Relaxed surfaces of Ru2Fe2CuGa7 (C2)

Miller indices refer to the conventional cell with roughly a = 8.6 Å, b = 8.1 Å, c = 4.7 Å, beta = 90.3°. A slab's termination, or an adsorbate's site, needn't be the most stable one. Unless it was free, the lattice is the bulk crystal's, which may come from another functional.

A (111) slab (6 Cu, 12 Fe, 42 Ga and 12 Ru atoms), relaxed in r2SCAN with the first 24 atoms held:
72
Lattice="9.3242 0 0 2.339 9.5148 0 0 0 24.6396" pbc="T T F"
Ga 4.587 1.306 10.911
Ga 9.29 1.473 10.911
Ga 10.419 6.064 10.911
Ga 5.798 6.231 10.911
Ga 5.766 3.628 11.217
Ga 2.273 8.385 11.217
Cu 1.195 3.605 11.266
Cu 7.027 8.362 11.266
Ga 2.313 0.846 12.193
Ga 6.975 0.77 12.158
Ga 3.483 5.527 12.158
Ga 8.145 5.603 12.193
Ru 8.019 3.074 12.42
Ru 4.526 7.831 12.42
Ru 3.515 3.035 12.505
Ru 9.347 7.792 12.505
Fe 9.269 0.222 13.35
Fe 4.575 0.273 13.433
Fe 5.776 4.98 13.35
Fe 10.406 5.031 13.433
Ga 0.924 2.526 13.611
Ga 6.755 7.283 13.611
Ga 5.806 2.471 13.729
Ga 2.314 7.229 13.729
Ga 2.517 3.335 7.243
Ga 8.348 8.093 7.243
Ga 7.197 3.167 7.271
Ga 3.704 7.924 7.271
Ga 2.456 0.685 7.505
Ga 8.287 5.442 7.505
Cu 7.134 0.731 7.645
Cu 3.642 5.488 7.645
Ga 4.879 2.448 8.316
Ga 9.497 2.373 8.326
Ga 6.004 7.13 8.326
Ga 10.71 7.205 8.316
Ru 4.595 0.031 8.731
Ru 10.426 4.789 8.731
Ru 5.935 4.71 8.903
Ru 2.442 9.467 8.903
Fe 2.322 1.896 9.719
Fe 8.154 6.653 9.719
Fe 6.956 1.943 9.776
Fe 3.463 6.701 9.776
Ga 3.398 4.16 9.875
Ga 9.229 8.917 9.875
Ga 8.256 4.095 9.98
Ga 4.764 8.852 9.98
Ga 7.984 4.313 14.568
Ga 3.288 4.451 14.611
Ga 4.491 9.071 14.568
Ga 9.12 9.208 14.611
Ga 3.345 1.836 14.835
Cu 8.055 1.855 14.815
Cu 4.562 6.613 14.815
Ga 9.176 6.594 14.835
Ru 1.04 1.218 16.049
Ru 6.872 5.976 16.049
Ru 5.54 1.261 16.112
Ru 2.047 6.018 16.112
Ga 1.092 3.68 16.339
Ga 5.764 3.714 16.317
Ga 6.924 8.437 16.339
Ga 2.271 8.471 16.317
Fe 3.428 3.254 16.853
Fe 8.063 3.309 16.933
Fe 9.259 8.011 16.853
Fe 4.571 8.067 16.933
Ga 7.849 0.863 17.066
Ga 4.356 5.62 17.066
Ga 3.21 0.839 17.31
Ga 9.042 5.596 17.31

A (111) slab (6 Cu, 12 Fe, 42 Ga and 12 Ru atoms, net moment 1.1 μB), relaxed in r2SCAN with the first 32 atoms held:
72
Lattice="9.3242 0 0 2.339 9.5148 0 0 0 25.5225" pbc="T T F"
Ga 8.024 4.36 10.911
Ga 3.402 4.527 10.911
Ga 4.531 9.118 10.911
Ga 9.234 9.285 10.911
Ga 3.37 1.924 11.217
Ga 9.202 6.682 11.217
Cu 8.124 1.902 11.266
Cu 4.631 6.659 11.266
Ga 1.087 3.824 12.158
Ga 5.749 3.9 12.193
Ga 6.919 8.581 12.158
Ga 2.257 8.657 12.193
Ru 5.623 1.37 12.42
Ru 2.131 6.128 12.42
Ru 1.12 1.331 12.505
Ru 6.952 6.089 12.505
Fe 3.381 3.277 13.35
Fe 8.011 3.327 13.433
Fe 9.212 8.034 13.35
Fe 4.518 8.085 13.433
Ga 7.853 0.822 13.611
Ga 4.36 5.58 13.611
Ga 3.411 0.768 13.729
Ga 9.243 5.526 13.729
Ga 5.628 2.657 14.612
Ga 1.007 2.824 14.612
Ga 2.136 7.415 14.612
Ga 6.839 7.581 14.612
Ga 0.975 0.221 14.918
Ga 6.807 4.978 14.918
Cu 5.729 0.198 14.967
Cu 2.236 4.956 14.967
Ga 10.481 6.078 7.238
Ga 5.89 6.399 7.242
Ga 4.912 1.421 7.327
Ga 5.968 3.729 7.525
Ga 2.305 8.306 7.633
Cu 1.434 3.74 7.725
Cu 7.064 8.513 7.669
Ga 7.299 0.717 8.289
Ga 2.512 0.799 8.345
Ga 3.545 5.452 8.295
Ga 8.227 5.522 8.335
Ru 4.507 7.902 8.703
Ru 8.08 3.106 8.799
Ru 3.642 3.013 8.913
Ru 9.353 7.77 8.885
Fe 9.297 0.192 9.719
Fe 5.714 4.951 9.706
Fe 4.595 0.238 9.793
Ga 0.997 2.442 9.836
Fe 10.333 4.986 9.779
Ga 6.791 7.223 9.888
Ga 5.924 2.362 9.989
Ga 2.354 7.139 10.032
Ga 4.488 6.911 15.809
Ru 4.537 4.323 16.093
Ru 9.003 4.316 16.14
Ru 5.586 9.154 16.127
Ga 3.321 2.113 16.245
Ru 10.411 9.045 16.169
Ga 7.986 2.006 16.382
Ga 9.294 6.761 16.471
Fe 1.014 1.633 16.916
Fe 5.619 1.723 17.005
Fe 6.763 6.429 16.987
Fe 2.352 6.383 17.093
Ga 1.943 3.978 17.235
Ga 7.871 8.727 17.192
Ga 6.711 3.997 17.429
Ga 3.312 8.675 17.413
Ga 4.574 5.967 18.217

A (100) slab (4 Cu, 8 Fe, 28 Ga and 8 Ru atoms, net moment 1.6 μB), relaxed in r2SCAN with the first 24 atoms held:
48
Lattice="4.726 0 0 0 8.0378 0 0 0 29.6216" pbc="T T F"
Ga 3.779 0.648 11.532
Fe 1.408 2.017 11.648
Ga 3.739 3.394 11.565
Fe 3.708 6.036 11.567
Ga 1.376 7.413 11.649
Ga 1.336 4.667 11.683
Ru 0.222 0.092 13.768
Ga 2.585 1.313 13.768
Ga 0.222 2.75 13.768
Ru 2.585 3.927 13.768
Cu 0.222 5.438 13.768
Ga 2.585 6.512 13.768
Fe 3.763 2.017 15.889
Ga 3.835 4.667 15.853
Ga 3.795 7.413 15.887
Ga 1.391 0.648 16.005
Ga 1.432 3.394 15.971
Fe 1.463 6.036 15.97
Cu 0.278 1.419 18.09
Ga 2.641 2.494 18.09
Ru 0.278 4.111 18.09
Ga 2.641 5.332 18.09
Ga 0.278 6.768 18.09
Ru 2.641 7.945 18.09
Ga 3.445 4.078 7.107
Ga 3.446 6.753 7.07
Ga 1.098 0.078 7.175
Ga 0.998 2.762 7.204
Fe 3.41 1.374 7.397
Fe 1.11 5.435 7.427
Cu 0.258 1.308 9.376
Ru 0.242 4.027 9.442
Ga 0.203 6.728 9.423
Ru 2.616 7.866 9.418
Ga 2.535 2.462 9.481
Ga 2.621 5.246 9.455
Ga 3.95 0.557 20.166
Ga 3.888 3.332 20.209
Ga 1.383 4.708 20.328
Fe 3.84 5.995 20.273
Ga 1.631 7.288 20.278
Fe 1.518 1.961 20.473
Ru 0.581 0.208 22.243
Ru 2.539 3.694 22.233
Cu 0.061 5.34 22.543
Ga 2.891 1.123 22.687
Ga 2.399 6.273 22.687
Ga 0.223 2.817 22.766

A (101) slab (6 Cu, 12 Fe, 42 Ga and 12 Ru atoms), relaxed in r2SCAN:
72
Lattice="8.0378 0 0 0 9.7981 0 0 0 24.9361" pbc="T T F"
Ga 7.172 2.973 6.894
Ga 5.614 0.298 7.034
Ga 4.296 2.719 7.046
Ga 7.757 7.853 6.995
Ga 2.555 0.456 7.1
Ga 4.751 7.315 7.135
Cu 5.481 4.914 7.194
Ga 2.616 5.273 7.204
Ru 0.033 0.599 7.379
Fe 2.244 7.768 7.423
Fe 1.686 2.897 7.501
Ru 0.019 5.373 7.594
Ru 4.234 9.061 9.037
Fe 6.243 6.565 9.135
Fe 5.818 1.611 9.192
Ga 6.894 9.072 9.249
Ru 3.851 4.076 9.253
Ga 3.214 1.614 9.397
Ga 6.477 4.052 9.362
Ga 3.526 6.601 9.422
Ga 0.825 6.953 9.393
Cu 1.544 9.372 9.422
Ga 0.427 1.861 9.454
Ga 1.28 4.352 9.557
Ga 5.367 7.888 11.207
Ga 7.466 5.588 11.332
Ga 4.519 0.561 11.36
Ga 7.28 0.743 11.437
Cu 5.446 2.889 11.357
Ga 4.737 5.257 11.373
Ga 2.493 8.071 11.377
Ga 2.747 3.121 11.469
Fe 2.108 5.615 11.507
Ru 7.957 8.105 11.454
Fe 1.904 0.773 11.618
Ru 0.076 3.158 11.663
Ru 4.095 6.869 13.27
Fe 5.923 9.254 13.315
Fe 6.127 4.412 13.426
Ru 3.938 1.923 13.479
Ga 6.766 6.906 13.464
Ga 3.262 9.285 13.496
Ga 6.512 1.956 13.556
Ga 3.447 4.44 13.602
Ga 0.718 4.77 13.56
Cu 1.427 7.138 13.576
Ga 0.5 9.466 13.573
Ga 1.348 2.14 13.726
Ga 5.298 5.675 15.376
Cu 5.563 0.656 15.511
Ga 4.843 3.074 15.54
Ga 7.545 3.427 15.511
Ga 4.447 8.166 15.478
Ga 7.233 8.414 15.536
Ga 2.457 5.975 15.571
Ga 2.875 0.956 15.683
Ru 7.87 5.951 15.681
Fe 1.798 8.417 15.741
Fe 2.224 3.463 15.798
Ru 0.215 0.966 15.895
Ru 4.038 4.654 17.339
Fe 5.705 7.131 17.432
Fe 6.263 2.26 17.51
Ru 4.052 9.429 17.554
Ga 6.634 4.755 17.729
Cu 1.462 5.114 17.739
Ga 0.733 2.712 17.797
Ga 6.574 9.572 17.832
Ga 3.737 2.174 17.938
Ga 0.277 7.309 17.887
Ga 1.595 9.73 17.899
Ga 3.154 7.054 18.039

A (010) slab (4 Cu, 8 Fe, 28 Ga and 8 Ru atoms, net moment 1.6 μB), relaxed in r2SCAN with the first 22 atoms held:
48
Lattice="4.726 0 0 -0.1112 8.6433 0 0 0 30.2396" pbc="T T F"
Ga 1.154 2.119 11.874
Ga 3.461 6.524 11.874
Ru 2.307 4.322 12.406
Ru 0 0 12.59
Ga 3.557 2.237 13.146
Ga 1.058 6.407 13.146
Ga 2.363 0 13.811
Cu -0.056 4.322 13.917
Fe 1.185 2.12 14.516
Fe 3.43 6.523 14.516
Ga 2.307 4.322 14.992
Ga 0 0 15.248
Ga 3.517 2.203 15.893
Ga 1.098 6.44 15.893
Ru 2.363 0 16.425
Ru -0.056 4.322 16.609
Ga 1.113 2.085 17.165
Ga 3.501 6.558 17.165
Ga 2.307 4.322 17.83
Cu 0 0 17.936
Fe 3.485 2.201 18.535
Fe 1.13 6.442 18.535
Ga 0 0 7.439
Ga 3.456 2.384 7.817
Ga 1.159 6.26 7.817
Ru 2.363 0 8.322
Ru -0.056 4.322 8.884
Ga 1.119 2.076 9.02
Ga 3.496 6.567 9.02
Ga 2.307 4.322 9.736
Cu 0 0 9.944
Fe 3.507 2.22 10.466
Fe 1.108 6.424 10.466
Ga 2.363 0 10.902
Ga -0.056 4.322 11.376
Ga 2.363 0 19.069
Ga -0.056 4.322 19.28
Ga 1.12 2.113 19.8
Ga 3.494 6.53 19.8
Ru 2.307 4.322 20.335
Ru 0 0 20.624
Ga 3.53 2.228 21.429
Ga 1.085 6.416 21.429
Ga 2.363 0 21.993
Cu -0.056 4.322 21.998
Fe 1.177 2.143 22.36
Fe 3.438 6.5 22.36
Ga 2.307 4.322 23.008

A (11-1) slab (6 Cu, 12 Fe, 42 Ga and 12 Ru atoms), relaxed in r2SCAN with the first 32 atoms held:
72
Lattice="9.3242 0 0 -2.4517 9.5966 0 0 0 25.1515" pbc="T T F"
Ga 6.812 0.549 10.486
Ga 0.924 5.347 10.486
Ga 2.37 0.606 10.603
Ga 5.806 5.404 10.603
Ga 6.975 3.109 10.916
Ga 2.313 3.185 10.879
Ga 1.087 7.907 10.916
Ga 5.749 7.983 10.879
Ga -0.066 1.174 11.782
Cu 4.688 1.198 11.83
Cu -1.2 5.996 11.83
Ga 3.37 5.973 11.782
Fe -0.056 3.68 12.097
Fe 4.575 3.777 12.11
Fe 3.381 8.479 12.097
Fe -1.313 8.575 12.11
Ru 2.187 1.75 12.975
Ru 5.623 6.548 12.975
Ru 7.008 1.79 13.059
Ru 1.12 6.589 13.059
Ga 6.895 4.365 13.249
Ga 1.007 9.163 13.249
Ga 2.192 4.259 13.377
Ga 5.628 9.057 13.377
Ga 4.416 2.319 14.155
Ga -1.472 7.118 14.155
Ga -0.025 2.376 14.272
Ga 3.411 7.174 14.272
Ga 5.806 0.156 14.549
Ga -0.082 4.955 14.549
Ga 1.144 0.081 14.585
Ga 4.58 4.879 14.585
Ga 5.308 1.173 7.26
Ga 0.088 1.521 7.309
Ga -0.58 5.971 7.26
Ga 3.524 6.319 7.309
Ga 5.707 4.253 8.095
Cu 1.225 4.382 8.14
Ga -0.181 9.052 8.095
Cu 4.661 9.18 8.14
Fe 2.297 1.982 8.443
Fe 7.212 2.154 8.445
Fe 5.733 6.78 8.443
Fe 1.324 6.953 8.445
Ru 7.913 4.762 9.217
Ru 2.025 9.56 9.217
Ru 0.07 0.029 9.416
Ru 3.506 4.827 9.416
Ga 4.548 2.477 9.608
Ga 0.068 2.725 9.621
Ga -1.34 7.275 9.608
Ga 3.505 7.524 9.621
Cu 2.261 2.821 15.42
Ga 6.889 2.886 15.421
Cu 5.698 7.62 15.42
Ga 1.001 7.685 15.421
Fe 3.359 0.609 15.734
Fe 8.045 0.7 15.739
Fe 6.795 5.407 15.734
Fe 2.157 5.498 15.739
Ru -0.134 3.68 16.711
Ru 4.629 3.689 16.747
Ru -1.259 8.487 16.747
Ru 3.302 8.478 16.711
Ga 0.78 1.347 17.118
Ga 4.216 6.145 17.118
Ga 5.377 1.302 17.169
Ga -0.511 6.1 17.169
Ga 2.249 3.71 17.634
Ga 5.685 8.509 17.634
Ga 6.916 3.716 17.841
Ga 1.028 8.514 17.841

A (021) slab (8 Cu, 16 Fe, 56 Ga and 16 Ru atoms), relaxed in r2SCAN with the first 36 atoms held:
96
Lattice="8.644 0 0 0.1216 12.4069 0 0 0 26.4381" pbc="T T F"
Ru 0.061 3.54 11.081
Ru 4.444 9.744 11.081
Ga 6.601 4.904 11.3
Ga 2.34 11.107 11.3
Ga 4.352 0.184 11.379
Ga 0.091 6.388 11.379
Fe 2.166 1.369 11.762
Fe 6.548 7.573 11.762
Cu 4.383 2.68 12.092
Cu 0.122 8.884 12.092
Ga 2.312 4.048 12.243
Ga 6.695 10.252 12.243
Ru 4.413 5.46 12.471
Ru 0.152 11.663 12.471
Ga 6.487 0.501 12.831
Ga 2.225 6.704 12.831
Ga 0.061 1.819 13.105
Ga 4.444 8.022 13.105
Fe 6.6 3.216 13.333
Fe 2.339 9.42 13.333
Ga 0.091 4.549 13.542
Ga 4.474 10.752 13.542
Ga 6.514 5.911 13.827
Ga 2.253 12.115 13.827
Ru 4.383 0.937 14.142
Ru 0.122 7.14 14.142
Ga 2.279 2.3 14.362
Ga 4.413 3.784 14.441
Ga 6.662 8.504 14.362
Ga 0.152 9.988 14.441
Fe 2.226 4.969 14.824
Fe 6.609 11.173 14.824
Cu 0.061 0.077 15.153
Cu 4.444 6.28 15.153
Ga 6.634 1.445 15.304
Ga 2.373 7.648 15.304
Fe 2.439 2.331 7.496
Ga 4.717 3.589 7.463
Fe 6.822 8.534 7.496
Ga 0.456 9.792 7.463
Ga 2.493 4.826 7.649
Ga 6.876 11.03 7.649
Ga 0.03 2.603 7.97
Ga 4.413 8.806 7.97
Ga 6.57 1.166 8.248
Ru 4.573 6.133 8.179
Ga 2.309 7.37 8.248
Ru 0.312 12.336 8.179
Ga 2.671 0.08 8.469
Ga 7.053 6.284 8.469
Fe 6.668 3.862 8.888
Cu 0.381 4.953 8.868
Fe 2.407 10.065 8.888
Cu 4.763 11.156 8.868
Ru 4.405 1.778 9.283
Ru 0.144 7.982 9.283
Ga 2.154 3.013 9.819
Ga 6.537 9.217 9.819
Ga 4.399 4.347 10.06
Ga 0.138 10.55 10.06
Fe 2.32 5.809 10.312
Fe 6.702 12.012 10.312
Ga 0.123 0.941 10.425
Ga 4.506 7.144 10.425
Ga 6.482 2.196 10.834
Ga 2.22 8.399 10.834
Ru 0.104 2.834 15.574
Ru 4.487 9.038 15.574
Ga 6.582 4.113 15.866
Ga 2.32 10.317 15.866
Ga 0.222 5.414 16.22
Ga 4.605 11.617 16.22
Fe 2.255 0.466 16.541
Ga 4.333 2.027 16.475
Fe 6.637 6.669 16.541
Ga 8.716 8.231 16.475
Ga 2.152 3.529 16.905
Ga 6.535 9.732 16.905
Ru 4.45 4.579 17.183
Ru 0.189 10.782 17.183
Ga 8.561 0.986 17.488
Ga 4.3 7.189 17.488
Fe 6.456 2.299 17.839
Fe 2.195 8.502 17.839
Ga 2.204 5.819 18.181
Ga 6.587 12.022 18.181
Ru 4.109 0.462 18.404
Cu 0.158 3.358 18.386
Ru 8.492 6.666 18.404
Cu 4.541 9.561 18.386
Ga 6.77 4.816 18.481
Ga 2.508 11.019 18.481
Ga 1.981 1.708 18.989
Ga 4.395 2.91 19.039
Ga 6.364 7.912 18.989
Ga 0.134 9.113 19.039

A (10-1) slab (6 Cu, 12 Fe, 42 Ga and 12 Ru atoms), relaxed in r2SCAN:
72
Lattice="8.0378 0 0 0 9.9048 0 0 0 24.8746" pbc="T T F"
Ga 3.859 7.649 6.939
Ga 3.294 2.664 7.047
Ga 2.373 0.155 7.052
Ga 0.319 2.387 7.055
Ga 0.905 7.449 7.129
Cu 5.234 9.817 7.074
Ga 5.525 5.072 7.255
Ga 2.509 5.41 7.418
Fe 6.4 7.519 7.413
Fe 5.82 2.524 7.501
Ru 7.887 9.801 7.468
Ru 0.032 4.847 7.573
Ru 3.83 1.163 9.088
Fe 1.727 3.683 9.195
Fe 2.327 8.664 9.221
Ga 6.469 0.931 9.334
Ga 1.228 1.138 9.307
Ga 4.451 3.683 9.322
Ru 4.141 6.224 9.294
Ga 4.92 8.655 9.254
Ga 7.152 3.47 9.502
Ga 6.783 6.047 9.493
Cu 1.417 6.29 9.506
Ga 7.767 8.43 9.475
Cu 5.432 2.252 11.184
Ga 2.741 2.372 11.197
Ga 0.544 4.783 11.333
Ga 3.279 4.978 11.299
Ga 3.546 9.793 11.288
Ga 5.346 7.274 11.442
Ru 0.11 2.216 11.458
Fe 5.933 4.804 11.487
Ga 2.497 7.444 11.485
Fe 6.167 9.62 11.511
Ga 0.754 9.653 11.595
Ru 7.958 7.232 11.661
Ru 3.939 3.487 13.214
Ga 4.773 1.066 13.279
Fe 2.148 1.099 13.363
Ga 6.516 3.275 13.39
Ga 1.327 3.445 13.432
Fe 1.914 5.915 13.388
Ru 4.129 8.503 13.416
Ga 4.563 5.936 13.541
Ga 7.565 0.926 13.586
Ga 7.299 5.741 13.576
Ga 6.76 8.347 13.677
Cu 1.412 8.467 13.691
Ga 3.748 2.288 15.4
Cu 5.436 4.428 15.368
Ga 2.765 4.672 15.382
Ga 3.133 7.248 15.372
Ga 2.45 9.788 15.54
Ga 0.902 2.063 15.62
Ru 0.122 4.495 15.581
Ga 0.432 7.036 15.554
Ga 5.247 9.581 15.568
Fe 6.346 2.054 15.653
Fe 5.746 7.036 15.68
Ru 7.849 9.556 15.786
Ru 4.051 5.872 17.301
Ru 3.867 0.917 17.406
Fe 1.802 8.195 17.373
Fe 2.381 3.199 17.461
Ga 6.528 5.309 17.456
Ga 1.506 5.647 17.619
Ga 4.924 3.27 17.746
Ga 6.392 0.659 17.823
Cu 1.214 0.902 17.8
Ga 7.314 8.056 17.829
Ga 4.338 8.332 17.82
Ga 7.878 3.069 17.935
